Relaxed structures: P42/mnm IrO2(110) on P-3m1 MgI2(0001)

6 cells of IrO2(110) on 8 of MgI2(0001), with [1-11] along [1-100]; the film is strained by +4.7% and −4.6% in the plane and +0.5% along its normal. The learned potential PET-MAD placed the film on the substrate, for up to three pairs of terminations. DFT then relaxed up to 6 Å on each side of the interface, with the rest of the substrate held and the rest of the film rigid, and the same atoms of each slab alone.

The interface (48 I, 48 Ir, 24 Mg and 96 O atoms), relaxed in r2SCAN+rVV10:
216
Lattice="0 7.1972 0 -16.6213 0 0 0 0 44.8" pbc="T T F"
I -14.546 1.196 6.603
I -10.391 1.196 6.603
I -6.236 1.196 6.603
I -2.08 1.196 6.603
I -12.469 4.794 6.603
I -8.313 4.794 6.603
I -4.158 4.794 6.603
I -0.003 4.794 6.603
Mg -14.549 3.593 8.257
Mg -10.393 3.593 8.257
Mg -6.238 3.593 8.257
Mg -2.083 3.593 8.257
Mg -12.471 7.192 8.257
Mg -8.316 7.192 8.257
Mg -4.16 7.192 8.257
Mg -0.005 7.192 8.257
I -12.471 2.395 9.918
I -8.316 2.395 9.918
I -4.16 2.395 9.918
I -0.005 2.395 9.918
I -14.549 5.993 9.918
I -10.393 5.993 9.918
I -6.238 5.993 9.918
I -2.083 5.993 9.918
I -14.544 1.2 13.438
I -10.388 1.2 13.438
I -6.233 1.2 13.438
I -2.078 1.2 13.438
I -12.466 4.798 13.438
I -8.311 4.798 13.438
I -4.155 4.798 13.438
I 0 4.798 13.438
Mg -12.466 0 15.104
Mg -8.311 0 15.104
Mg -4.155 0 15.104
Mg 0 0 15.104
Mg -14.544 3.599 15.104
Mg -10.388 3.599 15.104
Mg -6.233 3.599 15.104
Mg -2.078 3.599 15.104
I -12.466 2.399 16.769
I -8.311 2.399 16.769
I -4.155 2.399 16.769
I 0 2.399 16.769
I -14.544 5.998 16.769
I -10.388 5.998 16.769
I -6.233 5.998 16.769
I -2.078 5.998 16.769
I -6.245 1.262 20.248
I -2.15 1.253 20.174
I -8.317 4.804 20.221
I -4.096 4.789 20.246
I -10.36 1.194 20.322
I -14.497 1.152 20.527
I -16.52 4.809 20.472
I -12.572 4.874 20.48
Mg -4.157 0.028 21.894
Mg -0.207 0.079 21.861
Mg -10.313 3.644 21.918
Mg -6.231 3.618 21.927
Mg -8.274 0.009 21.953
Mg -2.124 3.621 22.002
Mg -12.343 0.03 22.158
Mg -14.524 3.573 22.273
I -6.192 6.015 23.435
I -0.129 2.3 23.567
I -12.27 2.48 23.617
I -2.103 6.06 23.628
I -8.252 2.441 23.715
I -4.168 2.385 23.677
I -10.288 5.943 23.656
I -14.467 5.944 24.356
O -10.282 0.584 26.069
O -13.148 1.58 26.107
O -15.773 3.025 26.099
O -2.006 4.062 26.057
O -4.751 5.303 26.052
O -7.555 6.509 26.062
O -5.284 0.529 27.215
O -1.454 1.706 27.23
O -10.84 2.92 27.234
O -13.581 4.104 27.246
O -7.007 4.101 27.23
O -16.383 5.329 27.248
O -9.776 5.308 27.24
Ir -14.455 5.909 27.199
O -2.516 6.519 27.232
O -15.333 0.516 27.252
Ir -11.689 1.105 27.284
Ir -3.372 1.12 27.316
O -8.054 1.72 27.259
Ir -14.459 2.313 27.302
Ir -6.144 2.318 27.332
O -4.234 2.908 27.259
Ir -8.917 3.509 27.313
Ir -0.605 3.523 27.278
Ir -11.683 4.713 27.344
Ir -3.374 4.715 27.271
Ir -6.146 5.915 27.262
O -12.526 6.492 27.253
Ir -8.918 7.116 27.28
Ir -0.606 7.112 27.342
O -4.764 5.314 28.545
O -7.53 6.508 28.548
O -10.304 0.51 28.56
O -13.07 1.705 28.566
O -15.852 2.913 28.564
O -1.994 4.112 28.553
O -3.393 1.07 29.232
O -6.165 2.272 29.239
O -8.934 3.485 29.23
O -11.704 4.678 29.247
O -14.464 5.898 29.186
O -0.618 7.086 29.246
Ir -10.31 0.502 30.494
Ir -1.998 0.502 30.496
O -14.987 1.11 30.484
O -8.401 1.092 30.494
Ir -13.078 1.704 30.497
Ir -4.767 1.702 30.492
O -11.169 2.293 30.496
O -1.138 2.309 30.481
Ir -15.85 2.901 30.496
Ir -7.539 2.901 30.491
O -13.942 3.494 30.492
O -3.906 3.509 30.478
Ir -10.308 4.102 30.496
Ir -1.996 4.102 30.491
O -6.676 4.708 30.475
O -0.086 4.692 30.495
Ir -13.089 5.305 30.482
Ir -4.768 5.301 30.486
O -9.448 5.908 30.478
O -2.858 5.891 30.491
Ir -15.838 6.497 30.481
Ir -7.537 6.5 30.488
O -12.219 7.108 30.487
O -5.629 7.09 30.491
O -3.383 1.102 31.755
O -6.153 2.302 31.755
O -8.923 3.501 31.755
O -11.694 4.701 31.755
O -14.464 5.9 31.755
O -0.613 7.1 31.755
O -10.308 0.506 32.444
O -13.078 1.706 32.444
O -15.849 2.905 32.444
O -1.998 4.105 32.444
O -4.768 5.304 32.444
O -7.538 6.504 32.444
O -15.32 0.497 33.708
O -5.299 0.511 33.73
Ir -11.694 1.105 33.714
Ir -3.383 1.106 33.718
O -8.069 1.71 33.73
O -1.469 1.697 33.708
Ir -14.464 2.304 33.714
Ir -6.154 2.305 33.718
O -10.839 2.91 33.73
O -4.239 2.896 33.708
Ir -8.924 3.505 33.718
Ir -0.613 3.504 33.714
O -13.609 4.109 33.73
O -7.009 4.096 33.708
Ir -11.694 4.704 33.718
Ir -3.383 4.703 33.714
O -16.38 5.309 33.73
O -9.779 5.295 33.708
Ir -14.464 5.904 33.718
Ir -6.153 5.903 33.714
O -12.55 6.495 33.708
O -2.529 6.508 33.73
Ir -8.924 7.102 33.714
Ir -0.613 7.103 33.718
O -10.319 0.481 34.96
O -13.089 1.681 34.96
O -15.86 2.88 34.96
O -2.009 4.08 34.96
O -4.779 5.28 34.96
O -7.549 6.479 34.96
O -3.375 1.131 35.666
O -6.145 2.331 35.666
O -8.916 3.53 35.666
O -11.686 4.73 35.666
O -14.456 5.929 35.666
O -0.605 7.129 35.666
Ir -10.297 0.537 36.867
Ir -13.068 1.737 36.867
Ir -15.838 2.936 36.867
Ir -1.987 4.136 36.867
Ir -4.757 5.335 36.867
Ir -7.527 6.535 36.867
Ir -1.987 0.538 36.971
O -14.98 1.149 37.013
O -8.385 1.121 37.007
Ir -4.757 1.737 36.971
O -11.155 2.32 37.007
O -1.129 2.349 37.013
Ir -7.528 2.937 36.971
O -13.925 3.52 37.007
O -3.899 3.549 37.013
Ir -10.298 4.136 36.971
O -6.669 4.748 37.013
O -0.074 4.72 37.007
Ir -13.068 5.336 36.971
O -9.439 5.948 37.013
O -2.844 5.919 37.007
Ir -15.838 6.536 36.971
O -12.209 7.147 37.013
O -5.614 7.119 37.007
O -3.376 1.128 38.167
O -6.146 2.328 38.167
O -8.917 3.528 38.167
O -11.687 4.727 38.167
O -14.457 5.927 38.167
O -0.606 7.126 38.167

The strained slab of P42/mnm IrO2(110) alone (48 Ir and 96 O atoms), relaxed in r2SCAN+rVV10:
144
Lattice="0 7.1972 0 -16.6213 0 0 0 0 25.6" pbc="T T F"
O -10.3 0.531 6.748
O -13.07 1.73 6.748
O -15.84 2.93 6.747
O -1.989 4.129 6.747
O -4.759 5.329 6.748
O -7.529 6.528 6.747
O -15.31 0.528 7.942
O -5.281 0.552 7.922
O -1.46 1.728 7.942
O -8.051 1.752 7.922
O -4.23 2.927 7.942
O -10.821 2.951 7.922
O -7 4.127 7.942
O -13.591 4.151 7.922
O -9.77 5.327 7.942
O -16.362 5.35 7.922
O -12.54 6.526 7.942
O -2.51 6.55 7.922
Ir -11.68 1.142 7.954
Ir -3.369 1.143 8.036
Ir -14.45 2.342 7.954
Ir -6.139 2.343 8.036
Ir -8.909 3.543 8.036
Ir -0.599 3.542 7.954
Ir -11.679 4.742 8.036
Ir -3.369 4.741 7.954
Ir -14.45 5.942 8.036
Ir -6.139 5.941 7.954
Ir -8.909 7.14 7.954
Ir -0.599 7.141 8.036
O -10.3 0.53 9.24
O -13.071 1.73 9.24
O -15.84 2.93 9.24
O -1.989 4.129 9.24
O -4.759 5.329 9.24
O -7.529 6.528 9.24
O -3.41 1.045 9.941
O -6.18 2.245 9.941
O -8.95 3.444 9.941
O -11.72 4.644 9.941
O -14.491 5.843 9.941
O -0.639 7.043 9.941
Ir -10.311 0.502 11.183
Ir -2.001 0.501 11.194
O -14.991 1.107 11.163
O -8.403 1.09 11.199
Ir -13.081 1.702 11.183
Ir -4.771 1.7 11.194
O -11.174 2.29 11.199
O -1.14 2.307 11.163
Ir -15.851 2.901 11.183
Ir -7.541 2.9 11.194
O -13.944 3.489 11.199
O -3.91 3.506 11.163
Ir -10.312 4.099 11.194
Ir -2 4.101 11.183
O -6.681 4.706 11.163
O -0.093 4.689 11.198
Ir -13.082 5.299 11.194
Ir -4.771 5.3 11.183
O -9.451 5.905 11.163
O -2.863 5.888 11.199
Ir -15.852 6.498 11.194
Ir -7.541 6.5 11.183
O -12.221 7.105 11.163
O -5.633 7.088 11.199
O -3.385 1.103 12.455
O -6.155 2.302 12.455
O -8.925 3.502 12.455
O -11.696 4.701 12.455
O -14.466 5.901 12.455
O -0.615 7.1 12.455
O -10.31 0.506 13.143
O -13.081 1.706 13.143
O -15.851 2.905 13.143
O -2 4.105 13.143
O -4.77 5.304 13.143
O -7.54 6.504 13.143
O -15.322 0.498 14.407
O -5.301 0.511 14.429
Ir -11.696 1.105 14.413
Ir -3.386 1.106 14.418
O -8.071 1.71 14.429
O -1.471 1.697 14.407
Ir -14.466 2.304 14.413
Ir -6.156 2.305 14.418
O -10.841 2.91 14.429
O -4.241 2.897 14.407
Ir -8.926 3.505 14.418
Ir -0.615 3.504 14.413
O -13.611 4.109 14.429
O -7.011 4.096 14.407
Ir -11.696 4.705 14.418
Ir -3.385 4.704 14.413
O -16.382 5.309 14.429
O -9.782 5.296 14.407
Ir -14.466 5.904 14.418
Ir -6.156 5.903 14.413
O -12.552 6.495 14.407
O -2.531 6.509 14.429
Ir -8.926 7.103 14.413
Ir -0.615 7.104 14.418
O -10.321 0.482 15.66
O -13.092 1.681 15.66
O -15.862 2.881 15.66
O -2.011 4.08 15.66
O -4.781 5.28 15.66
O -7.551 6.479 15.66
O -3.377 1.131 16.366
O -6.147 2.331 16.366
O -8.918 3.53 16.366
O -11.688 4.73 16.366
O -14.458 5.929 16.366
O -0.607 7.129 16.366
Ir -10.3 0.537 17.567
Ir -13.07 1.737 17.567
Ir -15.84 2.937 17.567
Ir -1.989 4.136 17.567
Ir -4.759 5.336 17.567
Ir -7.529 6.535 17.567
Ir -1.99 0.538 17.67
O -14.982 1.15 17.713
O -8.387 1.121 17.706
Ir -4.76 1.738 17.67
O -11.157 2.321 17.706
O -1.131 2.349 17.713
Ir -7.53 2.937 17.67
O -13.927 3.52 17.706
O -3.901 3.549 17.713
Ir -10.3 4.137 17.67
O -6.671 4.748 17.713
O -0.076 4.72 17.706
Ir -13.07 5.336 17.67
O -9.441 5.948 17.713
O -2.846 5.919 17.706
Ir -15.841 6.536 17.67
O -12.212 7.147 17.713
O -5.617 7.119 17.706
O -3.378 1.129 18.867
O -6.149 2.328 18.867
O -8.919 3.528 18.867
O -11.689 4.727 18.867
O -14.459 5.927 18.867
O -0.608 7.126 18.867
